Relaxed structures: Pnma CaTiO3(010) on Fm-3m LaN(100)

1 cell of CaTiO3(010) on 2 of LaN(100), with [100] along [001]; the film is strained by −1.4% and −2.8% in the plane and +1.6% along its normal. The learned potential PET-MAD placed the film on the substrate, for up to three pairs of terminations. DFT then relaxed up to 6 Å on each side of the interface, with the rest of the substrate held and the rest of the film rigid, and the same atoms of each slab alone.

The interface (10 Ca, 18 La, 18 N, 30 O and 10 Ti atoms), relaxed in r2SCAN+rVV10:
86
Lattice="3.7406 3.7406 0 -3.7406 3.7406 0 0 0 53.76" pbc="T T F"
La 0.002 0.002 6.733
La 0.002 3.743 6.733
N -1.877 5.598 6.827
N 1.864 5.598 6.827
N -0.004 3.743 9.179
N 3.737 3.743 9.179
La -1.867 1.871 9.26
La -1.867 5.611 9.26
La 0 0 11.854
N -1.87 1.87 11.854
N 1.87 1.87 11.854
La 0 3.741 11.854
N 0 0 14.499
La -1.87 1.87 14.499
La 1.87 1.87 14.499
N 0 3.741 14.499
La 0 0 17.145
N -1.87 1.87 17.145
N 1.87 1.87 17.145
La 0 3.741 17.145
N 0 0 19.789
La -1.87 1.87 19.789
La 1.87 1.87 19.789
N 0 3.741 19.789
La 0 0 22.434
N -1.87 1.87 22.434
N 1.87 1.87 22.434
La 0 3.741 22.434
N -0.022 0.043 25.062
N 0.037 3.727 25.06
La -1.877 5.602 25.054
La 1.864 5.601 25.053
N -1.919 1.982 27.616
N -1.76 5.563 27.615
La -0.011 3.727 27.722
La 3.727 3.73 27.721
O 0.036 1.509 29.577
O 1.508 3.777 29.577
Ti -1.838 1.906 29.66
Ti -1.835 5.643 29.661
O -1.418 3.778 29.858
O 0.037 6.064 29.859
Ca 0.132 0.158 31.685
O 1.644 2.052 31.662
Ca 0.157 3.873 31.684
O 2.052 5.385 31.662
O -1.448 3.767 33.342
O 0.027 6.032 33.343
Ti -1.862 1.903 33.592
Ti -1.839 5.62 33.594
O 0.028 1.523 33.848
O 1.524 3.768 33.849
O -2.052 2.222 35.523
Ca -0.092 3.599 35.523
Ca 3.6 3.65 35.522
O -1.52 5.427 35.523
O 0.022 1.552 37.169
O 1.547 3.769 37.167
Ti -1.848 1.897 37.458
Ti 1.893 1.897 37.458
O -1.507 3.768 37.75
O 0.021 5.984 37.747
O 1.563 2.109 39.394
Ca -3.556 3.885 39.393
Ca 0.135 3.932 39.393
O 2.096 5.313 39.394
O -1.506 3.768 41.039
O 0.021 5.985 41.04
Ti -1.849 1.896 41.33
Ti 1.892 1.897 41.329
O 0.023 1.554 41.62
O 1.55 3.769 41.623
O -2.041 2.21 43.246
Ca -0.102 3.613 43.234
Ca 3.614 3.642 43.233
O -1.538 5.445 43.246
O 0.014 1.493 44.954
O 1.484 3.761 44.955
Ti -1.845 1.908 45.226
Ti -1.831 5.638 45.226
O -1.457 3.762 45.423
O 0.015 6.033 45.422
Ca 0.097 0.222 46.95
Ca 0.218 3.834 46.949
O 1.619 2.021 47.124
O 2.015 5.367 47.124

The strained slab of Pnma CaTiO3(010) alone (10 Ca, 30 O and 10 Ti atoms), relaxed in r2SCAN+rVV10:
50
Lattice="3.7406 3.7406 0 -3.7406 3.7406 0 0 0 30.72" pbc="T T F"
O 0.014 1.571 6.529
O 1.572 3.753 6.526
Ti -1.735 1.869 6.907
Ti 1.87 2.006 6.907
O -1.665 3.732 7.079
O -0.007 5.814 7.08
Ca -3.532 3.821 8.613
Ca 0.081 3.949 8.614
O 1.55 2.138 8.736
O 2.138 5.288 8.736
O -1.495 3.771 10.352
O 0.031 5.987 10.354
Ti -1.866 1.879 10.677
Ti -1.86 5.614 10.677
O 0.033 1.575 10.977
O 1.575 3.774 10.978
O -2.051 2.223 12.586
Ca -0.091 3.6 12.585
Ca 3.601 3.65 12.584
O -1.518 5.427 12.585
O 0.023 1.553 14.231
O 1.549 3.769 14.23
Ti -1.847 1.898 14.52
Ti 1.894 1.897 14.52
O -1.506 3.769 14.812
O 0.022 5.985 14.81
O 1.564 2.11 16.456
Ca -3.555 3.886 16.456
Ca 0.136 3.933 16.455
O 2.097 5.314 16.456
O -1.505 3.769 18.101
O 0.022 5.985 18.102
Ti -1.848 1.897 18.392
Ti 1.893 1.897 18.391
O 0.024 1.554 18.683
O 1.551 3.77 18.685
O -2.04 2.21 20.308
Ca -0.101 3.614 20.296
Ca 3.615 3.643 20.295
O -1.536 5.446 20.308
O 0.015 1.494 22.017
O 1.485 3.762 22.017
Ti -1.844 1.909 22.288
Ti -1.83 5.638 22.288
O -1.456 3.762 22.485
O 0.016 6.034 22.485
Ca 0.099 0.223 24.012
Ca 0.219 3.835 24.011
O 1.62 2.021 24.187
O 2.016 5.367 24.187

The interface (10 Ca, 18 La, 18 N, 30 O and 10 Ti atoms), relaxed in r2SCAN+rVV10:
86
Lattice="3.7406 3.7406 0 -3.7406 3.7406 0 0 0 56" pbc="T T F"
La 0.002 0.002 7.539
La 0.002 3.743 7.539
N -1.877 5.598 7.632
N 1.864 5.598 7.632
N -0.004 3.743 9.984
N 3.737 3.743 9.984
La -1.867 1.871 10.065
La -1.867 5.611 10.065
La 0 0 12.66
N -1.87 1.87 12.66
N 1.87 1.87 12.66
La 0 3.741 12.66
N 0 0 15.305
La -1.87 1.87 15.305
La 1.87 1.87 15.305
N 0 3.741 15.305
La 0 0 17.95
N -1.87 1.87 17.95
N 1.87 1.87 17.95
La 0 3.741 17.95
N 0 0 20.595
La -1.87 1.87 20.595
La 1.87 1.87 20.595
N 0 3.741 20.595
La 0 0 23.24
N -1.87 1.87 23.24
N 1.87 1.87 23.24
La 0 3.741 23.24
La -1.845 1.881 25.887
La 1.885 1.891 25.887
N -0.007 3.688 25.894
N 3.675 3.746 25.894
La -3.707 3.75 28.5
La 0.01 3.773 28.5
N -1.838 5.508 28.487
N 1.761 5.648 28.489
O 0.066 3.465 30.931
O 3.462 3.81 30.931
Ca -1.797 1.877 31.045
Ca 1.875 1.947 31.046
O -1.934 4.078 32.672
O 0.334 5.55 32.671
Ti -0.077 3.69 32.876
Ti -0.053 7.407 32.876
O -0.441 1.811 33.115
O 1.808 3.303 33.114
Ca 1.653 1.694 34.827
O -0.257 3.987 34.827
Ca 1.691 5.396 34.827
O 0.243 7.226 34.827
O -0.407 1.812 36.464
O 1.808 3.336 36.465
Ti -0.063 3.68 36.754
Ti 3.679 3.68 36.754
O -1.934 4.027 37.044
O 0.279 5.551 37.046
Ca -1.82 1.975 38.689
O 0.142 3.356 38.69
O 3.349 3.893 38.69
Ca -1.77 5.669 38.689
O -1.933 4.028 40.336
O 0.28 5.552 40.335
Ti -0.063 3.68 40.626
Ti 3.678 3.68 40.625
O -0.405 1.812 40.919
O 1.809 3.337 40.916
Ca 1.646 1.693 42.56
O -0.266 4.006 42.561
Ca 1.694 5.383 42.561
O 0.267 7.21 42.561
O -0.383 1.815 44.171
O 1.816 3.358 44.171
Ti -0.08 3.664 44.46
Ti -0.072 7.396 44.459
O -1.927 4.027 44.783
O 0.286 5.553 44.784
O 0.174 3.33 46.399
O 3.335 3.913 46.4
Ca -1.875 1.985 46.516
Ca -1.752 5.603 46.517
O -1.964 3.858 48.063
O 0.123 5.513 48.067
Ti 0.048 3.652 48.227
Ti 3.654 3.787 48.227
O -0.383 1.794 48.611
O 1.797 3.352 48.605

The strained slab of Pnma CaTiO3(010) alone (10 Ca, 30 O and 10 Ti atoms), relaxed in r2SCAN+rVV10:
50
Lattice="3.7406 3.7406 0 -3.7406 3.7406 0 0 0 30.72" pbc="T T F"
O 0.071 3.427 6.523
O 3.424 3.816 6.523
Ca -1.727 1.893 6.702
Ca 1.89 2.017 6.702
O -1.928 4.1 8.236
O 0.355 5.557 8.236
Ti -0.048 3.708 8.427
Ti -0.034 7.436 8.427
O -0.466 1.815 8.692
O 1.811 3.279 8.692
Ca 1.667 1.697 10.423
O -3.49 3.496 10.401
O -0.248 3.996 10.401
Ca 1.694 5.409 10.423
O -0.398 1.821 12.038
O 1.817 3.345 12.039
Ti -0.054 3.69 12.329
Ti 3.688 3.69 12.329
O -1.925 4.037 12.618
O 0.288 5.561 12.621
Ca -1.811 1.985 14.264
O 0.15 3.366 14.265
O 3.358 3.902 14.265
Ca -1.761 5.678 14.264
O -1.924 4.037 15.91
O 0.289 5.561 15.909
Ti -0.054 3.689 16.2
Ti 3.687 3.69 16.199
O -0.396 1.822 16.494
O 1.818 3.347 16.491
Ca 1.655 1.702 18.135
O -3.465 3.479 18.136
O -0.258 4.015 18.136
Ca 1.703 5.392 18.136
O -0.374 1.824 19.746
O 1.824 3.367 19.745
Ti -0.071 3.674 20.035
Ti -0.063 7.406 20.034
O -1.919 4.037 20.357
O 0.295 5.562 20.358
O 0.183 3.34 21.974
O 3.344 3.923 21.974
Ca -1.866 1.994 22.091
Ca -1.744 5.613 22.091
O -1.956 3.867 23.638
O 0.132 5.523 23.642
Ti 0.057 3.662 23.802
Ti 3.663 3.796 23.802
O -0.374 1.804 24.186
O 1.806 3.361 24.18
